Relaxed point defects in AgP2 (P21/c)

Each is one defect in a periodic cell, named by the atoms that it adds and removes. Nearby atoms may have rearranged, and its site needn't be the most stable one. Unless it was free, the lattice is the bulk crystal's, which may come from another functional.

One P vacancy (Ag24P47, charge +1), loosely relaxed in r2SCAN:
71
Lattice="0 10.1662 0 9.3163 0 7.1987 9.3212 0 -7.2007" pbc="T T T"
P 10.445 9.005 -5.769
P 10.389 3.917 -5.736
P 6.676 1.356 -5.057
P 6.635 6.461 -5.063
Ag 8.921 5.492 -4.481
Ag 8.963 0.203 -4.337
P 5.51 2.997 -4.196
P 11.603 2.966 -4.161
P 11.645 8.083 -4.181
P 3.884 2.066 -2.972
P 9.969 2.066 -3.021
Ag 6.516 4.901 -2.994
P 10.044 7.098 -2.958
P 3.879 7.152 -2.978
Ag 12.742 4.824 -2.914
Ag 6.623 9.875 -2.895
Ag 12.843 9.87 -2.881
P 15.073 3.686 -2.164
P 15.107 8.774 -2.163
P 8.866 8.767 -2.145
P 11.273 1.185 -1.554
P 5.159 1.141 -1.455
P 11.274 6.161 -1.393
P 5.155 6.265 -1.409
Ag 13.531 2.246 -0.761
Ag 13.591 7.361 -0.765
Ag 1.222 2.312 -0.686
P 9.95 4.547 -0.743
Ag 1.208 7.37 -0.736
P 3.932 4.63 -0.598
P 16.319 4.592 -0.612
Ag 7.42 7.393 -0.641
P 3.961 9.686 -0.589
P 10.159 9.698 -0.639
P 16.351 9.688 -0.612
Ag 7.274 2.24 -0.511
P 2.34 0.487 0.615
P 8.569 0.475 0.613
P 14.714 0.482 0.586
P 14.687 5.547 0.591
P 2.286 5.556 0.615
P 8.587 5.584 0.605
Ag 17.457 2.775 0.703
Ag 11.197 2.958 0.699
Ag 11.251 7.864 0.691
Ag 17.478 7.874 0.702
Ag 4.938 2.919 0.839
Ag 5.042 7.87 0.779
P 7.359 3.934 1.388
P 13.538 3.883 1.428
P 13.509 9.019 1.429
P 7.361 9.017 1.451
P 3.573 1.371 2.181
P 9.829 1.398 2.151
P 3.535 6.448 2.182
P 9.797 6.481 2.179
Ag 5.874 0.247 2.887
Ag 12.076 0.266 2.908
Ag 5.849 5.289 2.899
Ag 12.074 5.319 2.887
P 8.592 3.021 2.974
P 8.605 8.116 3.027
P 14.778 8.117 2.974
P 6.979 2.064 4.201
P 6.981 7.135 4.196
Ag 9.701 4.82 4.319
Ag 9.705 9.937 4.324
P 12.009 3.722 5.047
P 12.004 8.8 5.057
P 8.233 1.171 5.767
P 8.219 6.227 5.774

One P vacancy (Ag24P47, charge -1), relaxed in r2SCAN:
71
Lattice="0 10.1662 0 9.3163 0 7.1987 9.3212 0 -7.2007" pbc="T T T"
P 10.449 8.968 -5.765
P 10.401 3.914 -5.739
P 6.697 1.339 -5.051
P 6.628 6.473 -5.084
Ag 8.925 5.558 -4.561
Ag 9.076 0.215 -4.257
P 5.524 2.991 -4.215
P 11.588 2.95 -4.151
P 11.678 8.045 -4.195
P 3.902 2.058 -2.978
P 9.958 2.139 -2.985
Ag 6.489 4.907 -3.022
P 3.874 7.144 -2.978
P 10.06 7.083 -2.961
Ag 12.748 4.775 -2.887
Ag 6.634 9.887 -2.91
Ag 12.795 9.862 -2.9
P 15.076 3.696 -2.156
P 15.077 8.789 -2.161
P 8.896 8.759 -2.145
P 11.305 1.175 -1.532
P 5.173 1.143 -1.445
P 11.24 6.092 -1.395
P 5.157 6.259 -1.422
Ag 13.568 7.346 -0.776
Ag 1.223 2.291 -0.693
Ag 13.524 2.279 -0.724
P 9.859 4.554 -0.69
Ag 1.228 7.368 -0.693
Ag 7.41 2.329 -0.575
P 3.955 4.602 -0.605
P 16.333 4.6 -0.609
Ag 7.405 7.437 -0.638
P 3.954 9.682 -0.604
P 10.204 9.686 -0.639
P 16.333 9.691 -0.609
P 2.318 0.453 0.612
P 8.591 0.479 0.597
P 14.708 0.49 0.595
P 2.312 5.525 0.609
P 14.683 5.548 0.576
Ag 4.99 2.786 0.73
Ag 17.463 2.79 0.705
Ag 11.162 2.957 0.684
P 8.533 5.624 0.652
Ag 11.238 7.836 0.695
Ag 17.48 7.887 0.701
Ag 5.013 7.864 0.753
P 13.532 3.9 1.444
P 7.326 3.966 1.444
P 13.501 9.015 1.421
P 7.346 9.051 1.457
P 9.828 1.398 2.15
P 3.558 1.353 2.165
P 3.562 6.411 2.174
P 9.779 6.486 2.211
Ag 5.843 0.278 2.875
Ag 12.083 0.254 2.919
Ag 5.829 5.314 2.936
Ag 12.075 5.32 2.894
P 8.592 3.018 2.98
P 8.59 8.14 3.031
P 14.771 8.115 2.966
P 6.968 2.067 4.209
P 6.973 7.162 4.209
Ag 9.696 4.826 4.311
Ag 9.692 9.965 4.312
P 12.016 3.701 5.046
P 12 8.795 5.045
P 8.217 1.171 5.775
P 8.225 6.235 5.766

One P vacancy (Ag24P47, charge -3), loosely relaxed in r2SCAN:
71
Lattice="0 10.1662 0 9.3163 0 7.1987 9.3212 0 -7.2007" pbc="T T T"
P 10.315 9.021 -5.877
P 10.446 3.966 -5.632
P 6.726 1.39 -5.127
P 6.652 6.403 -5.081
Ag 9.038 0.369 -4.407
Ag 8.937 5.388 -4.277
P 11.499 8.175 -4.307
P 11.761 3.125 -4.067
P 3.93 2.07 -3.027
P 10.082 2.136 -2.97
Ag 6.657 9.882 -3.024
Ag 12.724 9.932 -3.012
Ag 6.555 4.83 -2.889
Ag 12.693 5.093 -2.896
P 10.022 7.176 -2.943
P 15.12 3.625 -2.152
P 15.013 8.795 -2.191
P 8.847 3.739 -2.105
P 8.807 8.801 -2.117
P 2.657 3.591 -2.046
P 5.195 1.07 -1.558
P 11.307 1.148 -1.442
P 5.094 6.281 -1.446
P 11.252 6.339 -1.34
Ag 1.218 7.373 -0.753
Ag 13.602 2.239 -0.723
Ag 7.315 2.332 -0.7
Ag 13.627 7.328 -0.702
P 3.645 9.929 -0.67
P 16.404 4.54 -0.632
P 3.957 4.595 -0.589
P 10.104 4.645 -0.561
Ag 7.313 7.398 -0.631
P 16.338 9.6 -0.645
P 10.078 9.712 -0.596
Ag 1.987 1.696 -0.153
Ag 17.847 2.668 0.531
P 8.457 0.505 0.622
P 14.762 0.451 0.569
P 2.296 5.545 0.595
P 14.749 5.497 0.557
Ag 4.815 8.103 0.588
Ag 11.21 2.767 0.681
P 8.478 5.578 0.656
Ag 11.229 7.932 0.749
Ag 5.001 2.751 0.799
Ag 17.531 7.797 0.782
P 13.529 3.882 1.382
P 13.545 8.996 1.411
P 7.197 9.066 1.439
P 7.319 3.916 1.48
P 3.384 1.462 2.146
P 3.504 6.567 2.131
P 9.76 1.357 2.161
P 9.724 6.511 2.195
Ag 5.7 0.512 2.76
Ag 12.079 0.268 2.864
P 14.82 3.01 2.918
Ag 12.148 5.223 2.943
P 14.794 8.053 2.945
P 8.609 3.008 3.023
Ag 5.798 5.236 2.953
P 8.455 8.122 2.979
P 6.869 7.131 4.196
P 13.16 7.132 4.167
P 7.035 1.999 4.254
Ag 9.731 4.878 4.288
Ag 9.699 9.827 4.266
P 11.974 8.802 4.955
P 8.183 6.234 5.733
P 8.298 1.052 5.787

One P vacancy (Ag24P47, charge -2, atomic moments summing to 0.6 μB), loosely relaxed in r2SCAN:
71
Lattice="0 10.1662 0 9.3163 0 7.1987 9.3212 0 -7.2007" pbc="T T T"
P 10.327 9.044 -5.865
P 10.487 3.9 -5.696
P 6.71 1.393 -5.115
P 6.654 6.414 -5.084
Ag 9.023 0.366 -4.409
Ag 8.944 5.312 -4.293
P 11.497 8.164 -4.297
P 11.757 3.114 -4.06
P 10.08 2.118 -2.965
P 10.008 7.149 -2.966
Ag 6.654 9.882 -3.027
Ag 12.755 9.892 -2.981
Ag 6.552 4.849 -2.886
Ag 12.727 5.072 -2.886
P 15.113 3.633 -2.157
P 15.012 8.788 -2.189
P 8.843 3.723 -2.106
P 8.802 8.788 -2.131
P 5.2 1.086 -1.567
P 11.312 1.13 -1.445
P 5.088 6.297 -1.435
P 11.246 6.318 -1.363
Ag 13.602 2.249 -0.726
Ag 7.3 2.326 -0.691
Ag 13.601 7.318 -0.731
Ag 1.217 7.408 -0.721
P 3.95 4.609 -0.598
P 10.106 4.628 -0.565
P 16.394 4.551 -0.634
Ag 7.318 7.382 -0.642
P 16.329 9.616 -0.648
P 10.077 9.689 -0.605
P 3.679 9.955 -0.646
Ag 2.038 1.732 -0.081
P 8.465 0.496 0.609
P 14.75 0.454 0.574
Ag 17.755 2.695 0.559
P 2.293 5.547 0.594
P 14.743 5.51 0.557
P 8.485 5.575 0.649
Ag 4.833 8.104 0.614
Ag 11.218 2.751 0.679
Ag 11.228 7.914 0.739
Ag 5.009 2.821 0.845
Ag 17.513 7.835 0.773
P 13.518 3.899 1.389
P 13.533 8.994 1.405
P 7.218 9.051 1.428
P 7.332 3.911 1.469
P 3.497 6.559 2.13
P 9.762 1.348 2.154
P 3.417 1.46 2.171
P 9.731 6.499 2.193
Ag 5.722 0.479 2.731
Ag 12.074 0.271 2.856
P 14.814 3.028 2.922
Ag 5.814 5.232 2.943
P 14.783 8.064 2.944
P 8.612 3.002 3.015
Ag 12.139 5.251 2.95
P 8.47 8.115 2.977
P 7.025 2.007 4.239
P 13.241 2.072 4.161
P 6.881 7.129 4.19
P 13.151 7.165 4.184
Ag 9.719 4.872 4.281
Ag 9.691 9.838 4.263
P 11.963 8.833 4.981
P 11.974 3.594 5.141
P 8.189 6.236 5.733
P 8.281 1.067 5.78

One interstitial Ag atom (Ag25P48, charge +1), loosely relaxed in r2SCAN:
73
Lattice="0 10.1662 0 9.3163 0 7.1987 9.3212 0 -7.2007" pbc="T T T"
P 10.413 3.953 -5.772
P 10.382 9.062 -5.783
P 6.603 1.327 -5.054
P 6.629 6.421 -5.043
Ag 8.968 5.406 -4.363
Ag 8.918 0.329 -4.349
P 11.686 3.055 -4.217
P 11.634 8.153 -4.233
P 10.055 2.095 -3.017
Ag 6.631 4.708 -3.004
P 10.027 7.192 -3.004
Ag 12.751 4.917 -2.949
Ag 6.558 9.892 -2.911
Ag 12.766 9.949 -2.919
P 8.853 3.722 -2.173
P 8.847 8.844 -2.175
P 15.062 8.773 -2.155
P 15.118 3.577 -2.043
P 5.114 6.117 -1.639
P 5.109 1.178 -1.467
P 11.306 1.182 -1.462
P 11.296 6.287 -1.457
Ag 13.545 2.228 -0.693
Ag 1.163 2.346 -0.696
Ag 7.399 2.257 -0.74
P 3.84 4.61 -0.706
Ag 13.597 7.325 -0.728
Ag 1.17 7.443 -0.698
Ag 7.351 7.537 -0.696
P 10.127 4.629 -0.646
P 16.32 9.63 -0.588
P 3.896 9.739 -0.625
P 10.124 9.708 -0.621
P 16.381 4.564 -0.541
P 14.687 0.437 0.581
P 2.273 0.531 0.592
P 8.531 0.497 0.628
P 8.51 5.543 0.606
P 14.71 5.528 0.586
P 2.261 5.595 0.569
Ag 17.442 2.709 0.75
Ag 11.184 2.822 0.685
Ag 5.007 2.859 0.655
Ag 17.425 7.819 0.725
Ag 11.215 7.874 0.683
Ag 5.762 5.889 0.797
Ag 4.935 8.407 1.097
P 7.371 3.836 1.445
P 13.486 3.904 1.4
P 13.491 8.97 1.404
P 7.354 9.018 1.459
P 3.564 1.418 2.132
P 9.763 6.451 2.148
P 9.823 1.346 2.167
P 3.509 6.484 2.158
Ag 12.051 0.193 2.891
Ag 5.84 0.286 2.922
P 14.741 2.981 2.94
Ag 12.03 5.312 2.863
P 8.622 2.952 3.042
P 8.577 8.074 3.015
P 14.765 8.089 2.951
Ag 6.061 5.057 3.275
P 13.139 7.158 4.144
P 13.143 2.036 4.173
P 6.96 7.134 4.247
P 7.022 1.992 4.267
Ag 9.651 4.84 4.298
Ag 9.704 9.832 4.353
P 11.906 3.665 4.971
P 11.984 8.782 5.041
P 8.263 1.07 5.805
P 8.23 6.22 5.797

One interstitial Ag atom (Ag25P48, charge -1), relaxed in r2SCAN:
73
Lattice="0 10.1662 0 9.3163 0 7.1987 9.3212 0 -7.2007" pbc="T T T"
P 10.288 8.98 -5.781
P 10.123 3.973 -5.54
P 6.651 1.398 -5.125
Ag 8.944 0.332 -4.307
P 11.557 3.024 -4.185
Ag 8.679 5.446 -4.157
P 11.527 8.052 -4.228
P 4.049 7.149 -3.021
Ag 6.554 9.959 -2.997
P 10.052 2.072 -2.882
Ag 12.728 4.868 -2.947
P 9.929 7.2 -2.92
Ag 12.697 9.822 -2.899
Ag 6.555 4.377 -2.621
P 15.033 3.79 -2.234
P 15.042 8.82 -2.239
P 8.892 3.724 -2.064
P 5.952 6.692 -2.107
P 8.863 8.925 -2.087
P 5.106 1.093 -1.465
P 11.29 6.299 -1.457
P 11.391 1.197 -1.388
Ag 1.225 7.239 -0.78
Ag 13.553 7.407 -0.814
Ag 13.609 2.444 -0.711
P 16.297 4.636 -0.668
P 16.271 9.738 -0.687
Ag 7.358 2.362 -0.6
P 10.171 4.661 -0.556
P 3.883 9.649 -0.59
P 10.162 9.769 -0.565
Ag 7.435 7.659 -0.419
P 3.569 4.098 -0.246
Ag 5.505 5.48 -0.088
P 14.674 0.546 0.511
P 14.695 5.617 0.523
Ag 17.46 7.961 0.529
P 2.196 0.424 0.592
Ag 17.488 2.802 0.605
P 2.108 5.383 0.625
P 8.57 0.587 0.668
P 8.601 5.667 0.667
Ag 11.222 7.919 0.702
Ag 4.973 2.326 0.808
Ag 11.277 2.873 0.768
Ag 4.976 8.059 0.973
P 13.492 9.054 1.272
P 7.345 4.033 1.441
P 13.525 3.987 1.446
P 7.4 9.125 1.525
P 15.997 6.574 1.96
P 3.401 6.427 2.108
P 9.81 1.485 2.21
P 9.868 6.519 2.243
P 3.325 1.244 2.261
Ag 5.756 0.315 2.842
Ag 5.787 5.431 2.832
P 14.771 8.183 2.833
Ag 12.085 0.152 2.888
P 14.76 2.986 2.96
P 8.553 3.097 3.023
Ag 12.143 5.322 3.038
P 8.639 8.163 3.054
P 6.89 2.136 4.141
P 13.131 2.02 4.189
P 6.957 7.201 4.159
Ag 9.703 4.87 4.345
Ag 9.713 10.009 4.34
P 12.023 8.694 5.042
P 11.927 3.627 5.061
P 8.11 1.22 5.712
P 8.177 6.275 5.722
Ag 10.422 2.037 6.239

One interstitial Ag atom (Ag25P48, charge -3), loosely relaxed in r2SCAN:
73
Lattice="0 10.1662 0 9.3163 0 7.1987 9.3212 0 -7.2007" pbc="T T T"
P 9.752 10.067 -6.407
Ag 10.534 7.884 -5.941
P 10.402 4.066 -5.744
P 6.675 1.381 -5.002
P 6.611 6.347 -5.025
Ag 8.987 5.668 -4.449
P 5.449 2.988 -4.184
P 11.624 3.078 -4.234
P 5.537 8.082 -4.236
Ag 8.952 0.288 -4.126
P 11.987 7.969 -3.953
P 3.917 7.173 -2.977
Ag 12.809 10.106 -2.986
P 3.89 2.049 -2.909
P 10.054 2.126 -2.947
Ag 6.692 4.788 -2.916
P 10.326 7.047 -2.87
Ag 6.585 9.832 -2.82
Ag 12.83 4.658 -2.74
P 15.098 3.558 -2.225
P 9.078 8.74 -2.19
P 15.057 8.867 -2.176
P 8.861 3.724 -2.077
P 5.205 6.251 -1.452
P 5.148 1.066 -1.387
P 11.351 1.204 -1.415
P 11.42 6.104 -1.254
Ag 1.088 2.875 -0.808
Ag 7.476 7.443 -0.763
Ag 7.466 2.192 -0.69
Ag 13.617 2.241 -0.707
P 16.285 4.525 -0.661
Ag 13.676 7.409 -0.675
P 4.05 4.584 -0.633
P 10.241 9.668 -0.59
P 10.115 4.521 -0.48
P 3.842 9.649 -0.545
P 16.34 9.568 -0.538
P 2.263 0.893 0.303
Ag 17.276 7.581 0.523
P 8.572 0.419 0.621
P 14.765 0.459 0.629
P 8.48 5.549 0.603
P 14.675 5.472 0.596
Ag 5.116 2.756 0.719
Ag 17.381 2.798 0.689
P 2.346 5.674 0.652
Ag 5.055 7.811 0.659
Ag 11.253 2.674 0.79
Ag 11.278 7.813 0.769
P 7.328 3.889 1.446
P 7.299 8.995 1.405
P 13.466 3.857 1.453
P 13.553 9.007 1.474
P 3.447 1.445 2.072
P 9.762 1.298 2.234
P 3.736 6.37 2.243
P 9.718 6.455 2.173
Ag 5.822 0.398 2.7
Ag 5.824 5.199 2.904
Ag 12.07 5.435 2.858
Ag 12.097 0.252 2.95
P 8.531 2.957 3.021
P 8.491 8.07 2.994
P 7.011 1.944 4.221
P 6.829 7.141 4.179
Ag 9.677 4.757 4.263
Ag 9.679 9.808 4.289
P 12.138 3.844 4.948
P 11.982 8.74 5.048
P 8.076 6.163 5.672
Ag 10.506 6.89 5.931
P 8.647 0.818 6.22

One interstitial P atom (Ag24P49, charge +1), loosely relaxed in r2SCAN:
73
Lattice="0 10.1662 0 9.3163 0 7.1987 9.3212 0 -7.2007" pbc="T T T"
P 10.36 9 -5.826
P 10.224 3.824 -5.72
P 6.642 1.347 -5.032
P 6.677 6.416 -4.987
Ag 8.952 0.262 -4.317
P 11.667 8.078 -4.348
P 5.462 3.022 -4.218
P 11.614 3 -4.235
Ag 8.905 5.337 -4.219
P 5.483 8.041 -4.139
P 10.07 2.04 -2.969
P 10.101 7.169 -3.015
Ag 12.802 9.878 -3.009
Ag 12.822 4.769 -2.939
P 3.833 7.105 -2.927
Ag 6.586 9.894 -2.893
Ag 6.551 4.775 -2.757
P 8.952 8.846 -2.171
P 15.032 8.801 -2.189
P 8.887 3.698 -2.147
P 15.088 3.692 -2.136
P 5.086 1.175 -1.506
P 11.425 1.166 -1.49
P 11.371 6.234 -1.48
P 4.917 6.006 -1.299
Ag 7.404 2.246 -0.731
Ag 13.604 2.284 -0.689
P 3.666 4.349 -0.652
Ag 13.631 7.349 -0.716
Ag 1.141 7.365 -0.717
P 3.842 9.782 -0.657
P 10.144 4.628 -0.625
P 16.36 4.604 -0.595
Ag 7.63 7.504 -0.589
P 10.251 9.715 -0.617
P 16.277 9.657 -0.609
P 2.047 5.372 0.498
P 14.677 0.44 0.638
P 2.216 0.5 0.58
P 8.71 0.58 0.63
P 8.501 5.535 0.61
P 14.749 5.566 0.619
Ag 5.014 2.669 0.666
Ag 17.407 2.71 0.676
Ag 11.287 2.934 0.745
Ag 11.269 7.849 0.711
Ag 17.396 7.859 0.712
Ag 5.324 8.769 0.78
P 5.153 6.417 0.918
P 7.367 3.815 1.417
P 13.55 3.939 1.424
P 13.545 8.921 1.467
P 7.546 9.16 1.482
P 3.484 1.361 2.127
P 3.327 6.197 2.072
P 9.78 6.45 2.148
P 9.945 1.446 2.194
Ag 12.075 0.117 2.904
Ag 5.863 0.387 2.862
Ag 12.047 5.341 2.864
P 8.627 3.015 2.996
Ag 6.07 5.189 3.049
P 8.647 8.1 3.038
P 13.156 2.014 4.106
P 6.978 2.074 4.21
P 6.948 7.182 4.198
Ag 9.635 4.912 4.28
Ag 9.694 9.948 4.348
P 11.817 3.57 4.907
P 11.945 8.744 5.05
P 8.156 1.119 5.77
P 8.187 6.274 5.768
Ag 10.402 2.153 6.356

One interstitial P atom (Ag24P49, charge +3), loosely relaxed in r2SCAN:
73
Lattice="0 10.1662 0 9.3163 0 7.1987 9.3212 0 -7.2007" pbc="T T T"
P 10.311 3.89 -5.779
P 10.351 9.023 -5.635
P 6.605 1.392 -5.077
P 6.691 6.433 -5.108
Ag 8.948 5.376 -4.283
Ag 8.917 0.263 -4.217
P 11.469 3.134 -4.073
P 11.658 8.078 -4.135
Ag 6.494 9.949 -2.987
P 9.918 2.097 -2.907
Ag 6.591 4.799 -2.94
P 10.067 7.14 -2.912
Ag 12.8 9.942 -2.821
Ag 12.772 4.752 -2.696
P 15.113 3.65 -2.18
P 2.866 8.826 -2.185
P 15.099 8.803 -2.224
P 8.778 3.762 -2.081
P 8.871 8.801 -2.126
P 5.101 6.161 -1.541
P 11.277 1.204 -1.415
P 5.15 1.54 -1.438
P 11.305 6.25 -1.339
P 4.715 9.604 -1.202
Ag 13.57 2.291 -0.781
Ag 1.303 2.159 -0.654
Ag 13.628 7.419 -0.746
Ag 7.358 2.316 -0.588
P 3.827 4.634 -0.611
P 16.368 4.572 -0.633
Ag 7.343 7.511 -0.649
Ag 1.331 7.59 -0.64
P 10.141 9.702 -0.579
P 16.335 9.662 -0.647
P 10.057 4.639 -0.547
P 14.71 0.483 0.537
P 14.759 5.586 0.518
P 8.565 0.508 0.646
P 2.198 5.566 0.642
P 8.449 5.624 0.636
Ag 17.474 7.844 0.63
Ag 17.481 2.71 0.65
Ag 11.216 2.821 0.699
Ag 11.256 7.878 0.73
P 2.382 0.423 0.823
Ag 4.961 2.97 0.886
Ag 5.148 7.034 0.881
P 4.243 9.408 0.891
P 13.496 3.983 1.332
P 7.325 3.925 1.449
P 13.509 9.025 1.369
P 7.365 9.049 1.5
P 9.828 1.378 2.197
P 9.754 6.488 2.172
P 3.448 1.605 2.322
P 3.352 6.246 2.35
Ag 5.72 0.398 2.683
Ag 12.019 5.4 2.752
Ag 12.115 0.278 2.876
P 14.754 3.105 2.869
P 14.803 8.074 2.891
P 8.613 3.019 2.991
Ag 5.817 5.237 2.981
P 8.603 8.11 3.079
P 13.187 2.172 4.13
P 13.186 7.127 4.099
P 7.026 2.021 4.18
P 6.97 7.114 4.209
Ag 9.713 4.837 4.273
Ag 9.783 9.893 4.346
P 11.896 3.69 5.042
P 8.255 1.124 5.762
P 8.259 6.219 5.767

One interstitial P atom (Ag24P49, charge -1), loosely relaxed in r2SCAN:
73
Lattice="0 10.1662 0 9.3163 0 7.1987 9.3212 0 -7.2007" pbc="T T T"
P 10.581 8.879 -5.863
P 10.384 3.926 -5.751
P 6.738 1.408 -4.971
Ag 8.987 5.707 -4.61
Ag 8.869 9.949 -4.48
P 11.602 2.959 -4.168
P 5.483 3.086 -4.201
P 11.823 8.128 -4.235
P 10.176 1.557 -3.244
P 3.908 2.083 -2.976
Ag 6.474 5.078 -2.96
P 10.196 7.229 -2.995
Ag 12.76 4.781 -2.902
Ag 6.602 9.834 -2.858
Ag 12.912 9.871 -2.786
P 8.349 2.522 -2.743
P 8.812 4.52 -2.349
P 15.083 3.718 -2.168
P 8.908 8.743 -2.104
P 15.129 8.817 -2.112
P 5.142 1.121 -1.432
P 11.349 1.081 -1.443
P 5.058 6.346 -1.41
P 11.414 6.288 -1.417
Ag 13.607 2.268 -0.755
Ag 1.196 2.335 -0.691
Ag 1.202 7.281 -0.717
Ag 13.602 7.488 -0.671
P 3.968 4.622 -0.611
P 16.294 4.612 -0.576
P 10.054 4.743 -0.617
Ag 7.383 7.425 -0.65
P 3.896 9.711 -0.592
P 16.359 9.728 -0.557
Ag 7.367 2.122 -0.526
P 10.158 9.646 -0.544
Ag 11.132 2.808 0.527
P 2.307 0.503 0.617
P 14.738 0.547 0.642
P 2.328 5.504 0.631
P 14.626 5.563 0.581
P 8.557 0.44 0.698
Ag 17.435 2.816 0.708
P 8.547 5.675 0.708
Ag 5.005 7.904 0.744
Ag 17.462 7.901 0.746
Ag 5.038 2.863 0.757
Ag 11.243 7.833 0.79
P 7.38 3.933 1.417
P 13.466 3.895 1.428
P 13.493 9.099 1.443
P 7.334 9.003 1.517
P 3.59 1.417 2.144
P 15.869 6.496 2.115
P 9.828 1.4 2.187
P 3.602 6.391 2.188
P 9.783 6.477 2.291
Ag 5.86 0.295 2.904
Ag 12.057 0.306 2.94
Ag 5.872 5.301 2.91
Ag 12.079 5.33 2.931
P 8.606 3.033 2.999
P 14.729 8.143 2.966
P 8.584 8.122 3.093
P 6.983 2.086 4.225
P 13.122 7.205 4.223
P 6.967 7.149 4.263
Ag 9.685 9.972 4.348
Ag 9.701 4.812 4.378
P 12.021 3.71 5.061
P 11.927 8.832 5.056
P 8.232 1.199 5.795
P 8.207 6.226 5.814

One interstitial P atom (Ag24P49, charge -3), loosely relaxed in r2SCAN:
73
Lattice="0 10.1662 0 9.3163 0 7.1987 9.3212 0 -7.2007" pbc="T T T"
P 10.215 9.034 -5.716
P 10.257 3.915 -5.592
P 6.633 1.353 -5.122
Ag 8.907 0.43 -4.267
Ag 8.784 5.483 -4.295
P 5.517 8.101 -4.263
P 11.668 2.992 -4.177
P 11.462 8.088 -4.179
P 10.166 2.048 -2.862
Ag 6.824 4.094 -2.885
Ag 12.675 4.919 -2.91
P 9.896 7.213 -2.884
Ag 12.742 9.78 -2.884
Ag 6.548 9.921 -2.922
P 4.199 7.132 -2.847
P 14.977 3.794 -2.216
P 15.063 8.802 -2.228
P 2.723 3.723 -2.081
P 8.997 3.671 -2.052
P 6.1 6.207 -2.121
P 8.898 8.998 -2.104
P 4.983 0.997 -1.462
P 11.463 1.155 -1.356
P 11.26 6.32 -1.409
Ag 1.121 2.209 -0.86
Ag 1.224 7.115 -0.819
Ag 13.558 7.427 -0.754
Ag 13.624 2.403 -0.651
P 16.284 4.635 -0.673
P 3.639 9.583 -0.684
P 16.306 9.745 -0.711
Ag 7.375 2.351 -0.639
Ag 7.517 7.622 -0.601
P 10.142 4.679 -0.501
P 10.167 9.763 -0.535
P 3.806 4.281 -0.233
P 5.45 5.696 -0.177
P 14.693 0.453 0.535
Ag 17.511 7.956 0.475
P 2.144 0.449 0.617
P 8.513 0.571 0.641
P 14.704 5.601 0.552
Ag 17.439 2.832 0.661
P 2.196 5.448 0.696
P 8.526 5.685 0.667
Ag 4.986 2.295 0.753
Ag 11.257 2.84 0.793
Ag 11.218 7.911 0.769
Ag 4.936 8.043 0.75
P 7.064 4.133 1.285
P 13.525 9 1.403
P 13.512 3.974 1.465
P 7.34 9.083 1.451
P 16.057 6.581 1.907
P 9.697 1.516 2.21
P 3.386 6.529 2.225
P 3.38 1.206 2.255
P 9.824 6.484 2.264
Ag 11.999 0.193 2.822
Ag 5.783 0.29 2.836
P 14.707 2.902 2.949
P 8.458 3.161 2.923
Ag 5.751 5.486 2.958
P 8.624 8.194 3.014
Ag 12.232 5.446 3.064
P 6.845 2.182 4.114
P 13.074 2.012 4.219
P 6.988 7.209 4.159
Ag 9.757 4.761 4.344
Ag 9.656 10.156 4.377
P 11.649 8.808 4.975
P 8.06 1.299 5.698
P 8.203 6.233 5.703

One interstitial P atom (Ag24P49, charge +2, atomic moments summing to 0.6 μB), relaxed in r2SCAN:
73
Lattice="0 10.1662 0 9.3163 0 7.1987 9.3212 0 -7.2007" pbc="T T T"
P 10.302 3.894 -5.766
P 10.361 9.037 -5.637
P 6.61 1.395 -5.076
P 6.684 6.433 -5.111
Ag 8.937 5.394 -4.278
Ag 8.912 0.274 -4.232
P 11.47 3.142 -4.071
P 11.662 8.083 -4.141
Ag 6.503 9.946 -2.995
P 9.925 2.101 -2.91
Ag 6.586 4.795 -2.931
P 10.065 7.154 -2.92
Ag 12.805 9.933 -2.822
Ag 12.77 4.771 -2.708
P 15.113 3.662 -2.179
P 15.11 8.81 -2.215
P 8.778 3.762 -2.077
P 8.866 8.808 -2.125
P 5.092 6.162 -1.529
P 11.279 1.198 -1.423
P 5.13 1.518 -1.449
P 11.294 6.256 -1.345
P 4.697 9.575 -1.217
Ag 13.574 2.296 -0.777
Ag 13.625 7.41 -0.765
Ag 1.303 2.161 -0.655
Ag 7.348 2.304 -0.601
P 3.822 4.627 -0.61
P 16.374 4.578 -0.636
Ag 7.367 7.5 -0.641
Ag 1.34 7.6 -0.625
P 10.133 9.71 -0.58
P 16.337 9.673 -0.632
P 10.066 4.632 -0.55
P 14.703 0.486 0.545
P 14.757 5.583 0.513
P 8.556 0.506 0.648
Ag 17.48 2.713 0.643
P 2.19 5.564 0.648
P 8.456 5.605 0.639
Ag 17.477 7.859 0.645
Ag 11.222 2.812 0.695
Ag 11.248 7.877 0.712
P 2.395 0.442 0.821
Ag 4.963 2.956 0.881
Ag 5.151 7.049 0.881
P 4.24 9.438 0.87
P 13.499 3.979 1.332
P 13.506 9.015 1.365
P 7.321 3.918 1.46
P 7.379 9.028 1.495
P 9.822 1.383 2.188
P 9.763 6.473 2.169
P 3.457 1.607 2.337
P 3.354 6.249 2.345
Ag 5.751 0.361 2.733
Ag 12.021 5.372 2.774
Ag 12.107 0.266 2.871
P 14.75 3.102 2.874
P 14.792 8.069 2.886
P 8.61 3.016 3.001
Ag 5.834 5.256 2.986
P 8.622 8.107 3.059
P 13.176 2.163 4.123
P 13.181 7.116 4.097
P 7.016 2.023 4.191
P 6.985 7.133 4.212
Ag 9.702 4.85 4.281
Ag 9.78 9.891 4.352
P 11.894 3.693 5.042
P 12.167 8.817 4.99
P 8.258 1.125 5.765
P 8.261 6.236 5.774
